Relaxed structures from a DFT study of one Hf atom on free-standing monolayer 1H-MoS2 with one Mo vacancy

They can include metastable forms and reference structures, such as a clean host or a free molecule. Learned potentials proposed many of the starting structures, and made any amorphous part.

A slab (HfMo26S54, net moment 2 μB), relaxed in r2SCAN+rVV10:
81
Lattice="14.2758 8.2421 0 -14.2758 8.2421 0 0 0 17" pbc="T T F"
S 3.175 1.833 6.948
S -0.005 1.948 6.93
S -7.909 4.567 6.94
S -4.753 4.579 6.942
S -1.595 4.636 6.94
S 1.597 4.624 6.944
S 4.75 4.58 6.943
S 7.906 4.565 6.94
S -9.473 7.314 6.944
S -6.331 7.317 6.938
S -3.174 7.343 6.94
S 3.171 7.343 6.938
S 6.327 7.318 6.94
S 9.46 7.306 6.939
S 12.589 7.268 6.938
S 0.001 7.351 6.94
S -7.935 10.067 6.943
S -4.775 10.063 6.94
S -1.589 10.079 6.943
S 1.588 10.08 6.942
S 4.772 10.065 6.94
S 7.934 10.07 6.943
S -3.22 12.781 6.938
S 3.218 12.785 6.94
S 1.684 15.506 6.93
S -3.167 1.828 6.957
S -0.001 12.829 6.958
Hf 0.012 0.007 8.5
Mo -4.754 2.746 8.5
Mo 4.755 2.746 8.5
Mo -1.595 2.826 8.5
Mo 1.606 2.8 8.5
Mo -9.486 5.478 8.5
Mo -6.332 5.489 8.5
Mo -3.18 5.519 8.5
Mo 0.001 5.53 8.5
Mo 3.177 5.523 8.5
Mo 6.331 5.489 8.5
Mo 9.483 5.476 8.5
Mo -11.047 8.234 8.5
Mo -7.905 8.232 8.5
Mo -4.76 8.24 8.5
Mo 4.756 8.242 8.5
Mo 7.902 8.236 8.5
Mo 11.024 8.212 8.5
Mo -1.588 8.255 8.5
Mo 1.587 8.256 8.5
Mo -6.357 10.981 8.5
Mo -3.192 10.968 8.5
Mo 0.001 10.994 8.5
Mo 3.189 10.971 8.5
Mo 6.355 10.982 8.5
Mo -1.656 13.684 8.5
Mo 1.653 13.69 8.5
S -3.167 1.828 10.043
S -0.001 12.829 10.042
S 3.175 1.833 10.052
S -0.005 1.947 10.07
S -7.909 4.568 10.06
S -4.753 4.579 10.059
S -1.595 4.636 10.06
S 1.597 4.624 10.056
S 4.75 4.58 10.057
S 7.905 4.565 10.06
S -9.473 7.314 10.057
S -6.331 7.317 10.062
S -3.174 7.343 10.061
S 3.171 7.343 10.062
S 6.327 7.318 10.061
S 9.46 7.306 10.062
S 12.589 7.268 10.062
S 0.001 7.351 10.06
S -7.935 10.067 10.057
S -4.775 10.063 10.061
S -1.589 10.079 10.058
S 1.588 10.08 10.059
S 4.772 10.065 10.06
S 7.934 10.07 10.058
S -3.22 12.782 10.062
S 3.218 12.785 10.061
S 1.684 15.506 10.07
